Relaxed surfaces of MnFr4Cl6 (R-3c)

Miller indices refer to the conventional cell with roughly a = 12.9 Å, c = 16.7 Å. A slab's termination, or an adsorbate's site, needn't be the most stable one. Unless it was free, the lattice is the bulk crystal's, which may come from another functional.

A (11-20) slab (24 Cl, 16 Fr and 4 Mn atoms), relaxed in r2SCAN+rVV10+U:
44
Lattice="9.2855 0 0 0.7732 13.3799 0 0 0 27.7544" pbc="T T F"
Fr 1.184 1.003 8.466
Fr 3.842 5.685 8.464
Cl 1.086 7.866 8.504
Cl 4.717 12.204 8.504
Fr 7.547 10.038 8.9
Cl 4.161 2.301 9.49
Cl 0.864 4.389 9.491
Cl 7.217 0.013 9.762
Cl 7.096 6.683 9.762
Fr 2.905 10.033 10.472
Mn 4.712 0.018 10.579
Fr 7.154 3.349 10.648
Mn 9.603 6.673 10.579
Cl 2.83 6.736 11.534
Cl 2.973 13.331 11.533
Cl 9.195 8.939 11.809
Cl 5.897 11.133 11.808
Fr 2.513 3.344 12.527
Cl 5.41 1.267 12.732
Cl 8.903 5.425 12.732
Fr 6.102 7.664 13.028
Fr 8.987 12.409 13.026
Fr 1.458 7.661 14.728
Fr 4.343 12.406 14.727
Cl 0.769 1.265 15.022
Cl 4.262 5.423 15.022
Fr 7.159 3.346 15.227
Cl 4.549 8.937 15.946
Cl 1.25 11.131 15.946
Cl 7.472 6.739 16.221
Cl 7.616 13.334 16.22
Fr 2.518 3.341 17.107
Mn 0.069 0.017 17.175
Mn 4.96 6.671 17.175
Fr 7.54 10.037 17.282
Cl 2.576 0.006 17.993
Cl 2.455 6.677 17.992
Cl 8.808 2.301 18.264
Cl 5.511 4.389 18.265
Fr 2.898 10.032 18.854
Fr 5.83 1.005 19.29
Fr 8.488 5.687 19.289
Cl 5.728 7.866 19.251
Cl 9.359 12.204 19.251

A (01-12) slab (24 Cl, 16 Fr and 4 Mn atoms), relaxed in r2SCAN+rVV10+U with the first 16 atoms held:
44
Lattice="9.2855 0 0 0 12.8554 0 0 0 30.0799" pbc="T T F"
Fr 3.181 8.741 12.632
Fr 7.824 10.542 12.632
Cl 3.505 2.11 12.999
Cl 8.148 4.318 12.999
Cl 0.103 7.641 13.932
Cl 4.746 11.642 13.932
Fr 1.741 0 15.04
Fr 6.384 1.801 15.04
Fr 1.741 4.627 15.04
Fr 6.384 6.428 15.04
Cl 3.38 7.641 16.148
Cl 8.023 11.642 16.148
Cl 9.264 2.11 17.081
Cl 4.621 4.318 17.081
Fr 0.301 8.741 17.448
Fr 4.944 10.542 17.448
Fr 2.038 6.615 8.481
Fr 6.678 12.67 8.479
Cl 3.818 1.294 9.427
Cl 8.462 5.135 9.427
Cl 0.301 8.511 10.412
Cl 4.943 10.772 10.411
Fr 0.734 2.323 10.886
Fr 5.378 4.105 10.885
Cl 6.71 0.895 11.602
Cl 2.068 5.532 11.603
Mn 8.814 6.468 11.655
Cl 6.429 7.304 11.73
Cl 1.787 11.979 11.731
Mn 4.171 12.815 11.655
Cl 6.308 7.322 18.299
Cl 1.665 11.961 18.299
Mn 8.44 0.019 18.424
Mn 3.798 6.408 18.424
Cl 6.076 0.869 18.472
Cl 1.433 5.558 18.472
Fr 2.824 2.4 19.287
Fr 7.467 4.028 19.287
Cl 3.101 8.572 19.761
Cl 7.743 10.711 19.761
Cl 9.088 1.133 20.614
Cl 4.446 5.294 20.614
Fr 5.972 8.222 21.425
Fr 1.329 11.061 21.425

A (12-32) slab (36 Cl, 24 Fr and 6 Mn atoms), relaxed in r2SCAN+rVV10+U with the first 26 atoms held:
66
Lattice="13.4022 0 0 0.5357 15.8491 0 0 0 27.9785" pbc="T T F"
Cl 1.881 4.105 12.011
Fr 4.02 6.777 12.11
Fr 4.288 14.702 12.11
Cl 5.892 1.525 12.208
Fr 8.234 4.141 12.409
Cl 7.591 13.912 12.547
Cl 0.985 14.038 12.721
Cl 9.442 0.831 12.778
Fr 10.989 13.241 13.163
Cl 8.85 10.239 13.302
Fr 1.801 10.605 13.463
Cl 5.3 9.479 13.781
Mn 7.237 0.208 13.989
Mn 7.505 8.133 13.989
Cl 9.71 6.787 14.198
Fr 13.208 5.661 14.516
Cl 6.159 6.027 14.676
Fr 4.02 3.025 14.816
Cl 5.568 15.435 15.2
Cl 0.622 2.228 15.258
Cl 7.418 2.354 15.432
Fr 6.775 12.124 15.569
Cl 9.118 14.741 15.771
Fr 10.721 1.564 15.869
Fr 10.989 9.488 15.869
Cl 13.128 12.161 15.967
Fr 10.577 4.127 8.084
Cl 12.542 6.833 8.502
Fr 1.468 9.281 8.667
Cl 0.396 3.351 8.787
Cl 7.433 3.161 9.029
Cl 2.727 6.112 9.043
Fr 3.814 2.815 9.315
Cl 2.145 15.219 9.445
Fr 8.723 15.826 9.79
Cl 12.007 14.586 9.915
Mn 0.537 5.437 10.136
Cl 3.068 11.879 10.396
Mn 0.778 13.436 10.372
Cl 12.936 11.309 10.682
Fr 6.459 10.877 10.926
Fr 10.821 8.262 11.126
Cl 11.686 4.798 11.368
Cl 7.358 7.547 11.508
Fr 12.954 1.48 11.588
Cl 0.734 7.599 11.722
Cl 0.873 8.667 16.256
Fr 2.055 14.786 16.39
Cl 7.651 8.719 16.471
Cl 3.323 11.468 16.61
Fr 4.188 8.004 16.852
Fr 8.55 5.389 17.052
Cl 2.073 4.957 17.297
Mn 0.829 2.83 17.607
Cl 11.942 4.387 17.583
Mn 1.07 10.829 17.843
Cl 3.002 1.68 18.064
Fr 6.287 0.44 18.188
Cl 12.864 1.047 18.533
Fr 11.195 13.45 18.664
Cl 12.282 10.153 18.935
Cl 7.576 13.105 18.949
Cl 1.212 12.915 19.191
Fr 13.541 6.985 19.311
Cl 2.467 9.433 19.476
Fr 4.432 12.139 19.895

A (10-11) slab (24 Cl, 16 Fr and 4 Mn atoms), relaxed in r2SCAN+rVV10+U with the first 22 atoms held:
44
Lattice="9.2855 0 0 -0.3866 9.2774 0 0 0 34.0487" pbc="T T F"
Fr 2.128 1.164 12.985
Cl 6.687 5.416 13.329
Cl 3.505 7.226 13.386
Mn 4.256 4.824 14.004
Cl 5.007 2.422 14.622
Cl 1.825 4.233 14.679
Fr 6.384 8.484 15.023
Cl 0.365 0.892 16.214
Fr 7.824 3.897 16.321
Fr 1.741 7.236 16.321
Cl 4.746 5.596 16.429
Fr 3.181 2.649 17.62
Cl 6.468 1.021 18.021
Cl 8.023 7.194 17.964
Mn 8.899 0.371 18.639
Cl 0.103 2.825 19.314
Cl 1.658 8.998 19.257
Fr 4.944 7.37 19.658
Cl 3.38 4.423 20.849
Fr 6.384 2.783 20.956
Fr 0.301 6.122 20.956
Cl 7.761 9.127 21.064
Fr 3.678 2.128 8.504
Cl 8.36 6.977 8.728
Cl 6.849 0.699 8.873
Mn 8.762 9.157 9.648
Cl 0.556 2.28 9.916
Cl 1.996 8.6 9.883
Fr 5.283 7.058 10.383
Cl 3.835 3.999 11.541
Fr 0.733 5.69 11.522
Fr 6.938 2.468 11.761
Cl 8.145 8.702 12.012
Fr 1.723 1.57 22.313
Cl 6.342 5.758 22.557
Cl 3.085 7.59 22.682
Mn 3.885 5.165 23.328
Cl 4.645 2.76 23.925
Cl 1.455 4.727 24.025
Fr 5.96 8.842 24.079
Cl 9.153 0.959 25.31
Fr 7.539 4.008 25.365
Cl 4.614 6 25.631
Fr 1.66 7.682 25.783
